Relaxed structures from a DFT study of CCHCHC adsorbed on Ru(0001)

They can include metastable forms and reference structures, such as a clean host or a free molecule. Learned potentials proposed many of the starting structures, and made any amorphous part.

A slab (C4H2Ru64), relaxed in rev-vdW-DF2 with the first 32 atoms held:
70
Lattice="10.8425 0 0 -5.4212 9.3898 0 0 0 22.5" pbc="T T F"
Ru 0 1.565 6
Ru 2.711 1.565 6
Ru 5.421 1.565 6
Ru 8.132 1.565 6
Ru -1.355 3.912 6
Ru 1.355 3.912 6
Ru 4.066 3.912 6
Ru 6.777 3.912 6
Ru -2.711 6.26 6
Ru 0 6.26 6
Ru 2.711 6.26 6
Ru 5.421 6.26 6
Ru -4.066 8.607 6
Ru -1.355 8.607 6
Ru 1.355 8.607 6
Ru 4.066 8.607 6
Ru 1.355 0.783 8.138
Ru 4.066 0.783 8.138
Ru 6.777 0.783 8.138
Ru 9.487 0.783 8.138
Ru 0 3.13 8.138
Ru 2.711 3.13 8.138
Ru 5.421 3.13 8.138
Ru 8.132 3.13 8.138
Ru -1.355 5.477 8.138
Ru 1.355 5.477 8.138
Ru 4.066 5.477 8.138
Ru 6.777 5.477 8.138
Ru -2.711 7.825 8.138
Ru 0 7.825 8.138
Ru 2.711 7.825 8.138
Ru 5.421 7.825 8.138
Ru 0.002 6.227 10.234
Ru -1.352 8.595 10.248
Ru 1.366 8.597 10.25
Ru 0.005 1.57 10.273
Ru 2.709 1.558 10.276
Ru 5.428 1.579 10.268
Ru 8.143 1.559 10.275
Ru -1.353 3.897 10.271
Ru 1.367 3.897 10.272
Ru 4.069 3.911 10.272
Ru 6.786 3.913 10.271
Ru -2.705 6.269 10.274
Ru 2.712 6.267 10.277
Ru 5.427 6.26 10.271
Ru -4.045 8.599 10.282
Ru 4.062 8.605 10.283
Ru 1.324 0.794 12.333
Ru 9.525 0.798 12.333
Ru 0.006 3.139 12.33
Ru 2.717 3.133 12.331
Ru 8.131 3.131 12.33
Ru 5.429 3.174 12.329
Ru -1.353 5.437 12.325
Ru 1.352 5.435 12.327
Ru 4.056 5.5 12.335
Ru 6.789 5.501 12.337
Ru 5.425 7.822 12.338
Ru 4.082 0.853 12.383
Ru 6.769 0.854 12.382
Ru 0.002 7.746 12.37
Ru 2.744 7.826 12.446
Ru -2.737 7.824 12.452
C -1.317 8.588 13.652
C 1.326 8.59 13.65
C 4.69 0.156 14.53
C 6.16 0.157 14.528
H 4.133 0.693 15.304
H 6.718 0.696 15.3

A slab (C4H2Ru64), relaxed in rev-vdW-DF2 with the first 32 atoms held:
70
Lattice="10.8425 0 0 -5.4212 9.3898 0 0 0 22.5" pbc="T T F"
Ru 0 1.565 6
Ru 2.711 1.565 6
Ru 5.421 1.565 6
Ru 8.132 1.565 6
Ru -1.355 3.912 6
Ru 1.355 3.912 6
Ru 4.066 3.912 6
Ru 6.777 3.912 6
Ru -2.711 6.26 6
Ru 0 6.26 6
Ru 2.711 6.26 6
Ru 5.421 6.26 6
Ru -4.066 8.607 6
Ru -1.355 8.607 6
Ru 1.355 8.607 6
Ru 4.066 8.607 6
Ru 1.355 0.783 8.138
Ru 4.066 0.783 8.138
Ru 6.777 0.783 8.138
Ru 9.487 0.783 8.138
Ru 0 3.13 8.138
Ru 2.711 3.13 8.138
Ru 5.421 3.13 8.138
Ru 8.132 3.13 8.138
Ru -1.355 5.477 8.138
Ru 1.355 5.477 8.138
Ru 4.066 5.477 8.138
Ru 6.777 5.477 8.138
Ru -2.711 7.825 8.138
Ru 0 7.825 8.138
Ru 2.711 7.825 8.138
Ru 5.421 7.825 8.138
Ru 5.429 1.573 10.245
Ru 6.774 3.901 10.245
Ru -2.717 6.233 10.235
Ru -1.335 8.626 10.235
Ru -0.009 1.565 10.252
Ru 2.721 1.551 10.287
Ru 8.133 1.564 10.28
Ru -1.35 3.906 10.271
Ru 1.359 3.907 10.268
Ru 4.082 3.903 10.281
Ru 0.003 6.258 10.266
Ru 2.717 6.26 10.268
Ru 5.438 6.258 10.287
Ru -4.057 8.602 10.252
Ru 1.364 8.606 10.271
Ru 4.061 8.615 10.252
Ru 6.757 0.774 12.327
Ru 9.446 0.806 12.323
Ru 0 3.122 12.326
Ru 5.417 3.133 12.334
Ru 2.716 3.173 12.338
Ru 8.129 3.151 12.327
Ru -1.326 5.466 12.325
Ru 1.35 5.48 12.327
Ru 4.032 5.45 12.338
Ru 0.025 7.806 12.325
Ru 2.717 7.83 12.326
Ru 1.317 0.81 12.394
Ru 4.033 0.766 12.44
Ru 6.774 5.514 12.44
Ru -2.623 7.774 12.429
Ru 5.379 7.844 12.394
C -4.029 7.064 13.725
C -2.71 9.347 13.724
C -4.593 8.061 14.56
C -3.856 9.337 14.56
H 1.356 0.71 15.316
H 5.485 7.86 15.318
